Relaxed structures from a DFT study of CH2CC adsorbed on Ru(0001) precovered with 3.9 CN per nm²

They can include metastable forms and reference structures, such as a clean host or a free molecule. Learned potentials proposed many of the starting structures, and made any amorphous part.

A slab (C7H2N4Ru64), relaxed in rev-vdW-DF2 with the first 32 atoms held:
77
Lattice="10.8425 0 0 -5.4212 9.3898 0 0 0 22.5" pbc="T T F"
Ru 0 1.565 6
Ru 2.711 1.565 6
Ru 5.421 1.565 6
Ru 8.132 1.565 6
Ru -1.355 3.912 6
Ru 1.355 3.912 6
Ru 4.066 3.912 6
Ru 6.777 3.912 6
Ru -2.711 6.26 6
Ru 0 6.26 6
Ru 2.711 6.26 6
Ru 5.421 6.26 6
Ru -4.066 8.607 6
Ru -1.355 8.607 6
Ru 1.355 8.607 6
Ru 4.066 8.607 6
Ru 1.355 0.783 8.138
Ru 4.066 0.783 8.138
Ru 6.777 0.783 8.138
Ru 9.487 0.783 8.138
Ru 0 3.13 8.138
Ru 2.711 3.13 8.138
Ru 5.421 3.13 8.138
Ru 8.132 3.13 8.138
Ru -1.355 5.477 8.138
Ru 1.355 5.477 8.138
Ru 4.066 5.477 8.138
Ru 6.777 5.477 8.138
Ru -2.711 7.825 8.138
Ru 0 7.825 8.138
Ru 2.711 7.825 8.138
Ru 5.421 7.825 8.138
Ru 0.012 6.249 10.228
Ru -2.701 6.275 10.247
Ru 0.007 1.569 10.273
Ru 2.712 1.565 10.27
Ru 5.431 1.557 10.262
Ru 8.135 1.566 10.258
Ru -1.351 3.92 10.278
Ru 1.368 3.9 10.261
Ru 4.079 3.908 10.251
Ru 6.788 3.928 10.259
Ru 2.722 6.288 10.268
Ru 5.424 6.261 10.272
Ru -4.064 8.618 10.258
Ru -1.329 8.589 10.293
Ru 1.342 8.587 10.296
Ru 4.077 8.607 10.269
Ru 4.092 0.796 12.338
Ru 6.794 0.77 12.34
Ru 9.479 0.77 12.336
Ru 2.708 3.14 12.335
Ru 5.446 3.135 12.346
Ru 1.423 5.464 12.322
Ru 4.04 5.492 12.346
Ru 6.823 5.474 12.309
Ru -2.746 7.798 12.336
Ru 2.765 7.835 12.326
Ru 5.414 7.792 12.348
Ru 1.354 0.828 12.367
Ru 0.031 3.143 12.403
Ru 8.111 3.149 12.363
Ru -1.417 5.433 12.373
Ru -0.002 7.843 12.58
C 0.092 6.164 13.653
C 8.123 1.812 13.824
C 4.301 3.798 13.811
C -4.106 8.863 13.803
C -0.244 4.894 14.036
C -0.549 9.045 14.041
N -4.079 7.705 14.24
N 8.201 0.662 14.264
N 3.288 4.307 14.291
C 0.015 3.635 14.61
N 4.381 0.524 14.705
H -0.829 3.065 15.002
H 0.967 3.505 15.138

A slab (C7H2N4Ru64), relaxed in rev-vdW-DF2 with the first 32 atoms held:
77
Lattice="10.8425 0 0 -5.4212 9.3898 0 0 0 22.5" pbc="T T F"
Ru 0 1.565 6
Ru 2.711 1.565 6
Ru 5.421 1.565 6
Ru 8.132 1.565 6
Ru -1.355 3.912 6
Ru 1.355 3.912 6
Ru 4.066 3.912 6
Ru 6.777 3.912 6
Ru -2.711 6.26 6
Ru 0 6.26 6
Ru 2.711 6.26 6
Ru 5.421 6.26 6
Ru -4.066 8.607 6
Ru -1.355 8.607 6
Ru 1.355 8.607 6
Ru 4.066 8.607 6
Ru 1.355 0.783 8.138
Ru 4.066 0.783 8.138
Ru 6.777 0.783 8.138
Ru 9.487 0.783 8.138
Ru 0 3.13 8.138
Ru 2.711 3.13 8.138
Ru 5.421 3.13 8.138
Ru 8.132 3.13 8.138
Ru -1.355 5.477 8.138
Ru 1.355 5.477 8.138
Ru 4.066 5.477 8.138
Ru 6.777 5.477 8.138
Ru -2.711 7.825 8.138
Ru 0 7.825 8.138
Ru 2.711 7.825 8.138
Ru 5.421 7.825 8.138
Ru 1.371 8.629 10.248
Ru 5.433 1.547 10.306
Ru 0 1.555 10.279
Ru 2.714 1.569 10.261
Ru 8.121 1.561 10.255
Ru -1.352 3.902 10.264
Ru 1.345 3.918 10.271
Ru 4.061 3.915 10.259
Ru 6.766 3.907 10.257
Ru 2.704 6.245 10.268
Ru -2.712 6.253 10.261
Ru 0.017 6.261 10.277
Ru 5.43 6.263 10.251
Ru -4.067 8.613 10.266
Ru -1.335 8.612 10.279
Ru 4.062 8.595 10.255
Ru 5.409 3.128 12.313
Ru 8.108 3.192 12.328
Ru 1.394 5.437 12.332
Ru 4.043 5.441 12.344
Ru 6.772 5.433 12.343
Ru -1.398 5.473 12.326
Ru -2.731 7.787 12.323
Ru 2.723 7.772 12.329
Ru 1.38 0.752 12.351
Ru 4.058 0.79 12.366
Ru 9.568 0.759 12.372
Ru -0.015 3.14 12.407
Ru 2.694 3.172 12.358
Ru -0.013 7.816 12.43
Ru 5.416 7.866 12.359
Ru 6.759 0.813 12.555
C 8.148 1.704 13.685
C 2.733 1.855 13.822
C 5.397 6.499 13.79
C 1.407 8.605 13.812
C -1.189 7.102 13.851
C 9.417 2.052 14.036
N 5.371 5.343 14.227
N 2.627 0.729 14.31
N -2.075 6.48 14.406
N 2.15 7.877 14.47
C -0.415 2.858 14.604
H 0.462 2.352 15.013
H -0.728 3.757 15.149

A slab (C7H2N4Ru64), relaxed in rev-vdW-DF2 with the first 32 atoms held:
77
Lattice="10.8425 0 0 -5.4212 9.3898 0 0 0 22.5" pbc="T T F"
Ru 0 1.565 6
Ru 2.711 1.565 6
Ru 5.421 1.565 6
Ru 8.132 1.565 6
Ru -1.355 3.912 6
Ru 1.355 3.912 6
Ru 4.066 3.912 6
Ru 6.777 3.912 6
Ru -2.711 6.26 6
Ru 0 6.26 6
Ru 2.711 6.26 6
Ru 5.421 6.26 6
Ru -4.066 8.607 6
Ru -1.355 8.607 6
Ru 1.355 8.607 6
Ru 4.066 8.607 6
Ru 1.355 0.783 8.138
Ru 4.066 0.783 8.138
Ru 6.777 0.783 8.138
Ru 9.487 0.783 8.138
Ru 0 3.13 8.138
Ru 2.711 3.13 8.138
Ru 5.421 3.13 8.138
Ru 8.132 3.13 8.138
Ru -1.355 5.477 8.138
Ru 1.355 5.477 8.138
Ru 4.066 5.477 8.138
Ru 6.777 5.477 8.138
Ru -2.711 7.825 8.138
Ru 0 7.825 8.138
Ru 2.711 7.825 8.138
Ru 5.421 7.825 8.138
Ru 1.349 3.911 10.242
Ru 4.057 3.923 10.24
Ru -0.007 6.253 10.249
Ru -1.344 8.613 10.224
Ru 0.01 1.559 10.272
Ru 2.727 1.562 10.274
Ru 5.416 1.557 10.275
Ru 8.145 1.554 10.265
Ru -1.357 3.929 10.284
Ru 6.784 3.905 10.272
Ru -2.687 6.247 10.289
Ru 5.43 6.249 10.262
Ru 2.721 6.252 10.268
Ru -4.057 8.618 10.274
Ru 1.356 8.587 10.274
Ru 4.058 8.601 10.271
Ru 4.075 0.719 12.348
Ru 9.492 0.737 12.333
Ru 6.821 0.789 12.338
Ru 8.142 3.121 12.347
Ru 5.423 3.153 12.332
Ru 1.424 5.417 12.348
Ru 4.067 5.449 12.316
Ru -2.711 7.819 12.348
Ru 5.396 7.755 12.33
Ru 0.004 7.866 12.347
Ru 1.358 0.784 12.376
Ru -0.004 3.125 12.352
Ru 2.73 3.15 12.365
Ru -1.337 5.459 12.437
Ru 6.773 5.475 12.352
Ru 2.7 7.799 12.394
C 0.047 6.192 13.703
C -0.07 1.816 13.835
C 6.513 2.497 13.846
C -3.833 7.172 13.849
C 3.089 1.96 13.924
C 1.048 7.058 14.021
N -0.155 0.696 14.325
N 7.413 1.832 14.335
N 6.02 6.588 14.282
N 3.487 1.013 14.559
C 2.229 7.624 14.566
H 2.166 8.643 14.963
H 2.907 6.961 15.117

A slab (C7H2N4Ru64), relaxed in rev-vdW-DF2 with the first 32 atoms held:
77
Lattice="10.8425 0 0 -5.4212 9.3898 0 0 0 22.5" pbc="T T F"
Ru 0 1.565 6
Ru 2.711 1.565 6
Ru 5.421 1.565 6
Ru 8.132 1.565 6
Ru -1.355 3.912 6
Ru 1.355 3.912 6
Ru 4.066 3.912 6
Ru 6.777 3.912 6
Ru -2.711 6.26 6
Ru 0 6.26 6
Ru 2.711 6.26 6
Ru 5.421 6.26 6
Ru -4.066 8.607 6
Ru -1.355 8.607 6
Ru 1.355 8.607 6
Ru 4.066 8.607 6
Ru 1.355 0.783 8.138
Ru 4.066 0.783 8.138
Ru 6.777 0.783 8.138
Ru 9.487 0.783 8.138
Ru 0 3.13 8.138
Ru 2.711 3.13 8.138
Ru 5.421 3.13 8.138
Ru 8.132 3.13 8.138
Ru -1.355 5.477 8.138
Ru 1.355 5.477 8.138
Ru 4.066 5.477 8.138
Ru 6.777 5.477 8.138
Ru -2.711 7.825 8.138
Ru 0 7.825 8.138
Ru 2.711 7.825 8.138
Ru 5.421 7.825 8.138
Ru -4.075 8.616 10.246
Ru 0.004 1.558 10.283
Ru 2.718 1.571 10.262
Ru 5.449 1.556 10.324
Ru 8.126 1.564 10.251
Ru -1.347 3.902 10.262
Ru 1.351 3.918 10.279
Ru 4.065 3.914 10.26
Ru 6.769 3.911 10.26
Ru 0.01 6.244 10.261
Ru 2.715 6.243 10.262
Ru -2.705 6.269 10.271
Ru 5.431 6.27 10.253
Ru -1.352 8.617 10.267
Ru 1.355 8.624 10.257
Ru 4.058 8.602 10.254
Ru 5.415 3.142 12.319
Ru 8.12 3.202 12.332
Ru 4.06 5.446 12.338
Ru 6.772 5.442 12.341
Ru -1.341 5.462 12.331
Ru 1.382 5.469 12.33
Ru 0.007 7.818 12.308
Ru 2.7 7.779 12.318
Ru 1.395 0.739 12.352
Ru 4.063 0.775 12.365
Ru 9.571 0.762 12.371
Ru -0.006 3.127 12.412
Ru 2.706 3.174 12.357
Ru -2.695 7.81 12.352
Ru 5.41 7.866 12.359
Ru 6.77 0.801 12.605
C 8.17 1.732 13.683
C 2.744 1.864 13.821
C 5.386 6.509 13.797
C 1.295 8.638 13.82
C 9.455 2.025 14.048
C -2.118 6.776 13.962
N 5.36 5.357 14.242
N 1.459 7.49 14.247
N 2.631 0.752 14.333
C -0.369 2.808 14.622
N -1.644 5.872 14.597
H 0.509 2.286 15.009
H -0.659 3.721 15.154

A slab (C4N4Ru64), relaxed in rev-vdW-DF2 with the first 32 atoms held:
72
Lattice="10.8425 0 0 -5.4212 9.3898 0 0 0 22.5" pbc="T T F"
Ru 0 1.565 6
Ru 2.711 1.565 6
Ru 5.421 1.565 6
Ru 8.132 1.565 6
Ru -1.355 3.912 6
Ru 1.355 3.912 6
Ru 4.066 3.912 6
Ru 6.777 3.912 6
Ru -2.711 6.26 6
Ru 0 6.26 6
Ru 2.711 6.26 6
Ru 5.421 6.26 6
Ru -4.066 8.607 6
Ru -1.355 8.607 6
Ru 1.355 8.607 6
Ru 4.066 8.607 6
Ru 1.355 0.783 8.138
Ru 4.066 0.783 8.138
Ru 6.777 0.783 8.138
Ru 9.487 0.783 8.138
Ru 0 3.13 8.138
Ru 2.711 3.13 8.138
Ru 5.421 3.13 8.138
Ru 8.132 3.13 8.138
Ru -1.355 5.477 8.138
Ru 1.355 5.477 8.138
Ru 4.066 5.477 8.138
Ru 6.777 5.477 8.138
Ru -2.711 7.825 8.138
Ru 0 7.825 8.138
Ru 2.711 7.825 8.138
Ru 5.421 7.825 8.138
Ru 0.004 1.568 10.264
Ru 2.707 1.566 10.277
Ru 5.425 1.565 10.27
Ru 8.131 1.571 10.254
Ru -1.351 3.912 10.268
Ru 1.365 3.901 10.274
Ru 4.072 3.906 10.257
Ru 6.785 3.921 10.275
Ru 0.01 6.237 10.255
Ru -2.692 6.263 10.268
Ru 2.715 6.265 10.277
Ru 5.421 6.264 10.271
Ru -4.061 8.611 10.256
Ru -1.347 8.599 10.271
Ru 1.357 8.595 10.27
Ru 4.069 8.606 10.265
Ru 4.081 0.786 12.345
Ru 6.795 0.775 12.333
Ru 9.476 0.77 12.34
Ru 0.014 3.147 12.321
Ru -1.349 5.458 12.32
Ru 1.333 5.482 12.325
Ru 6.81 5.481 12.322
Ru 2.727 7.814 12.323
Ru 5.391 7.789 12.346
Ru 1.34 0.832 12.375
Ru 2.663 3.134 12.361
Ru 5.434 3.134 12.364
Ru 8.139 3.188 12.383
Ru 4.038 5.503 12.354
Ru -2.712 7.779 12.356
Ru -0.003 7.808 12.368
C 8.149 1.833 13.821
C 4.25 3.817 13.794
C -4.105 8.831 13.779
C -0.521 8.857 13.978
N 8.183 0.673 14.245
N 3.238 4.372 14.243
N -4.092 7.668 14.212
N 4.433 0.386 14.599
